Relaxed structures: I-42d ZnSiAs2(110) on F-43m GaN(110)

2 cells of ZnSiAs2(110) on 6 of GaN(110), with [1-10] along [1-1-1]; the film is strained by +1.0% and −1.5% in the plane and −0.1% along its normal. The learned potential PET-MAD placed the film on the substrate, for up to three pairs of terminations. DFT then relaxed up to 6 Å on each side of the interface, with the rest of the substrate held and the rest of the film rigid, and the same atoms of each slab alone.

The interface (48 As, 72 Ga, 72 N, 24 Si and 24 Zn atoms), relaxed in r2SCAN+rVV10:
240
Lattice="6.359 4.4965 0 -6.359 8.993 0 0 0 56" pbc="T T F"
N 0.003 3.362 7.366
N 3.182 3.362 7.366
N -3.177 7.858 7.366
N 0.003 7.858 7.366
N 3.182 7.858 7.366
N 0.003 12.355 7.366
Ga -1.588 2.466 7.594
Ga 1.592 2.466 7.594
Ga -4.767 6.962 7.594
Ga -1.588 6.962 7.594
Ga 1.592 6.962 7.594
Ga -1.588 11.459 7.594
Ga 0.002 0.015 8.923
Ga -3.177 4.512 8.923
Ga 0.002 4.512 8.923
Ga 3.182 4.512 8.923
Ga -3.177 9.008 8.923
Ga 0.002 9.008 8.923
N -1.588 5.612 8.963
N 1.591 5.612 8.963
N 4.771 5.612 8.963
N -4.768 10.109 8.963
N -1.588 10.109 8.963
N 1.591 10.109 8.963
N 0.001 3.382 10.548
N 3.18 3.382 10.548
N -3.179 7.878 10.548
N 0.001 7.878 10.548
N 3.18 7.878 10.548
N 0.001 12.375 10.548
Ga -1.589 2.258 10.575
Ga 1.591 2.258 10.575
Ga -4.768 6.754 10.575
Ga -1.589 6.754 10.575
Ga 1.591 6.754 10.575
Ga -1.589 11.251 10.575
Ga 0 0 12.141
N 1.59 1.124 12.141
Ga -3.179 4.497 12.141
Ga 0 4.497 12.141
Ga 3.18 4.497 12.141
N -1.59 5.621 12.141
N 1.59 5.621 12.141
N 4.769 5.621 12.141
Ga -3.179 8.993 12.141
Ga 0 8.993 12.141
N -1.59 10.117 12.141
N 1.59 10.117 12.141
Ga -1.59 2.248 13.731
Ga 1.59 2.248 13.731
N 0 3.372 13.731
N 3.179 3.372 13.731
Ga -4.769 6.745 13.731
Ga -1.59 6.745 13.731
Ga 1.59 6.745 13.731
N -3.179 7.869 13.731
N 0 7.869 13.731
N 3.179 7.869 13.731
Ga -1.59 11.241 13.731
N 0 12.365 13.731
Ga 0 0 15.321
N 1.59 1.124 15.321
Ga -3.18 4.496 15.321
Ga 0 4.497 15.321
Ga 3.18 4.497 15.321
N -1.59 5.621 15.321
N 1.59 5.621 15.321
N 4.769 5.621 15.321
Ga -3.179 8.993 15.321
Ga 0 8.993 15.321
N -1.59 10.117 15.321
N 1.59 10.117 15.321
Ga -1.59 2.248 16.91
Ga 1.59 2.248 16.91
N 0 3.372 16.91
N 3.179 3.372 16.91
Ga -4.769 6.745 16.91
Ga -1.59 6.745 16.91
Ga 1.59 6.745 16.91
N -3.179 7.869 16.91
N 0 7.869 16.91
N 3.179 7.869 16.91
Ga -1.59 11.241 16.91
N 0 12.365 16.91
Ga 0 0 18.5
N 1.59 1.124 18.5
Ga -3.179 4.497 18.5
Ga 0 4.497 18.5
Ga 3.18 4.497 18.5
N -1.59 5.621 18.5
N 1.59 5.621 18.5
N 4.769 5.621 18.5
Ga -3.179 8.993 18.5
Ga 0 8.993 18.5
N -1.59 10.117 18.5
N 1.59 10.117 18.5
Ga 1.585 2.25 20.083
N -0.009 3.362 20.076
N 3.185 3.356 20.065
Ga -4.759 6.746 20.108
Ga 1.58 6.745 20.063
Ga 4.769 6.735 20.092
Ga -1.596 6.759 20.075
N -3.18 7.892 20.11
N -0.003 7.876 20.068
N 3.173 7.854 20.072
Ga -1.585 11.238 20.105
N 0.008 12.361 20.104
Ga -0.037 4.493 21.648
Ga 3.201 4.493 21.634
N -1.624 5.615 21.637
N 1.583 5.569 21.602
Ga -0.005 9.01 21.648
N 1.576 1.144 21.697
N 4.789 5.606 21.676
Ga -6.346 8.981 21.703
Ga -3.183 9.032 21.7
Ga 3.179 8.969 21.655
N -1.578 10.148 21.743
N 1.601 10.117 21.717
Ga 1.586 6.714 23.137
N -0.033 7.773 23.107
Ga 1.579 2.349 23.219
N 3.202 3.363 23.184
Ga -1.684 6.733 23.22
N 3.191 7.788 23.191
N -0.046 3.403 23.267
Ga 4.779 6.659 23.322
N -3.228 7.931 23.31
Ga 1.585 11.215 23.341
N 0.067 12.395 23.342
Ga -1.543 11.307 23.358
N 1.601 5.64 24.734
Ga 3.115 4.366 24.848
Ga -0.116 4.647 24.785
N 4.779 5.389 24.842
N -1.789 5.609 24.8
Ga -0.121 8.643 24.807
Ga 3.118 8.804 24.826
Ga -3.203 9.095 24.892
N 1.483 9.899 24.855
N 1.625 1.472 24.969
Ga -6.222 9.054 24.956
N -1.563 10.148 24.973
Si 1.897 2.742 26.231
As 2.081 6.87 26.2
Zn -1.344 7.022 26.162
Si 1.331 10.392 26.53
Zn 4.405 6.162 26.639
As -4.598 8.104 26.636
As -0.355 3.458 26.832
As -1.036 10.021 26.91
As 2.465 9.219 28.338
As 2.376 2.381 28.506
Si -1.501 4.653 28.563
As 5.329 4.805 28.554
As -0.944 6.907 28.574
Zn 1.466 7.021 28.586
Si -1.695 11.556 28.576
Zn -4.947 9.201 28.743
Zn 1.573 10.209 30.43
As -0.85 10.295 30.415
As -0.944 3.506 30.517
Zn 1.465 3.539 30.471
As 2.287 5.824 30.539
Si 4.63 5.805 30.533
Si -1.693 8.082 30.492
As -4.039 8.018 30.603
As 5.492 4.696 32.422
As -0.867 6.944 32.422
As 2.234 2.402 32.52
Zn -1.697 4.663 32.472
Si 1.486 6.915 32.472
As 2.234 9.147 32.52
Si -4.873 9.163 32.472
Zn -1.696 11.408 32.472
Si 1.485 3.542 34.449
As 2.236 5.773 34.399
Zn 4.664 5.788 34.443
As -4.123 8.021 34.399
Zn -1.695 8.036 34.443
Si 1.485 10.286 34.449
As -0.869 3.574 34.496
As -0.869 10.319 34.496
As 2.312 2.448 36.373
Si -1.694 4.667 36.423
Zn 1.483 6.912 36.423
Zn -4.876 9.16 36.423
As 2.312 9.193 36.373
Si -1.694 11.412 36.423
As 5.414 4.65 36.471
As -0.945 6.898 36.471
As -0.943 3.524 38.35
As -0.943 10.269 38.35
Zn 1.485 3.54 38.394
As 2.311 5.823 38.447
Si 4.664 5.79 38.4
Si -1.695 8.038 38.4
As -4.048 8.071 38.447
Zn 1.485 10.285 38.394
As 5.492 4.696 40.324
As -0.867 6.944 40.324
As 2.234 2.402 40.421
Zn -1.697 4.663 40.374
Si 1.486 6.915 40.374
As 2.234 9.147 40.421
Si -4.873 9.163 40.374
Zn -1.697 11.408 40.374
As 2.236 5.773 42.301
Zn 4.664 5.788 42.345
As -4.123 8.021 42.301
Zn -1.695 8.036 42.345
Si 1.485 3.542 42.351
As -0.869 3.574 42.398
As -0.869 10.319 42.398
Si 1.485 10.286 42.351
As 2.313 2.448 44.294
Si -1.683 4.683 44.309
Zn 1.463 6.909 44.304
Zn -4.896 9.157 44.304
As 2.313 9.192 44.294
Si -1.683 11.427 44.309
As 5.397 4.678 44.364
As -0.962 6.926 44.364
As -0.909 3.52 46.212
As -0.909 10.265 46.212
Si 4.621 5.808 46.322
Si -1.738 8.057 46.322
Zn 1.524 3.445 46.42
As 2.256 5.798 46.356
As -4.103 8.046 46.356
Zn 1.524 10.19 46.42
Zn -1.955 4.941 47.834
Si 1.322 7.366 47.815
Si -5.037 9.614 47.815
Zn -1.955 11.686 47.834
As 5.417 4.884 48.346
As -0.942 7.132 48.346
As 2.161 2.521 48.657
As 2.161 9.265 48.657

The strained slab of I-42d ZnSiAs2(110) alone (48 As, 24 Si and 24 Zn atoms), relaxed in r2SCAN+rVV10:
96
Lattice="6.359 4.4965 0 -6.359 8.993 0 0 0 35.84" pbc="T T F"
As 2.094 5.835 6.661
As -4.265 8.084 6.661
As -0.976 3.699 6.978
As -0.976 10.444 6.978
Si 1.293 3.925 7.524
Zn 4.336 6.025 7.491
Zn -2.023 8.274 7.491
Si 1.293 10.67 7.524
Zn 1.472 6.749 8.911
Zn -4.887 8.997 8.911
As 2.23 2.35 8.965
Si -1.763 4.624 9.001
As 2.229 9.094 8.965
Si -1.763 11.369 9.002
As 5.401 4.592 9.103
As -0.958 6.84 9.103
As -1.005 3.488 10.953
Zn 1.419 3.479 11.018
Si 4.64 5.741 11.022
As 2.279 5.765 11.034
As -4.08 8.014 11.034
Si -1.719 7.989 11.022
As -1.005 10.233 10.953
Zn 1.419 10.224 11.018
As 5.456 4.637 12.931
As -0.903 6.885 12.931
As 2.199 2.342 13.028
Zn -1.732 4.604 12.981
Si 1.45 6.855 12.981
Si -4.909 9.104 12.981
As 2.199 9.087 13.028
Zn -1.732 11.348 12.981
As 2.201 5.713 14.908
As -4.159 7.961 14.908
As -0.905 3.515 15.005
Si 1.449 3.482 14.958
Zn 4.628 5.728 14.952
Zn -1.731 7.977 14.952
Si 1.449 10.227 14.958
As -0.904 10.259 15.005
As 2.277 2.388 16.882
Si -1.729 4.607 16.932
Zn 1.447 6.852 16.932
Zn -4.911 9.1 16.932
As 2.277 9.133 16.882
Si -1.729 11.352 16.932
As 5.378 4.59 16.98
As -0.981 6.839 16.98
As -0.979 3.465 18.859
Zn 1.449 3.48 18.903
Si 4.629 5.73 18.909
Si -1.73 7.978 18.909
As -0.979 10.21 18.859
Zn 1.449 10.225 18.903
As 2.275 5.763 18.956
As -4.084 8.011 18.956
As 5.456 4.636 20.833
As -0.903 6.885 20.833
As 2.199 2.342 20.93
Zn -1.732 4.604 20.883
Si 1.45 6.855 20.883
Si -4.909 9.104 20.883
As 2.199 9.087 20.93
Zn -1.732 11.348 20.883
As 2.201 5.713 22.809
As -4.159 7.961 22.809
As -0.905 3.515 22.907
Si 1.449 3.482 22.86
Zn 4.628 5.728 22.854
Zn -1.731 7.977 22.854
Si 1.449 10.227 22.86
As -0.904 10.259 22.907
As 2.278 2.388 24.803
Si -1.719 4.623 24.818
Zn 1.427 6.849 24.813
Zn -4.932 9.097 24.813
As 2.278 9.133 24.803
Si -1.719 11.368 24.818
As 5.362 4.618 24.873
As -0.998 6.866 24.873
As -0.944 3.46 26.721
As -0.944 10.205 26.721
Si 4.586 5.749 26.831
Si -1.773 7.997 26.831
Zn 1.489 3.386 26.929
As 2.22 5.738 26.865
As -4.139 7.987 26.865
Zn 1.489 10.13 26.929
Zn -1.991 4.881 28.343
Si 1.287 7.306 28.324
Si -5.072 9.555 28.324
Zn -1.991 11.626 28.343
As 5.381 4.824 28.855
As -0.978 7.073 28.855
As 2.125 2.461 29.166
As 2.125 9.206 29.166
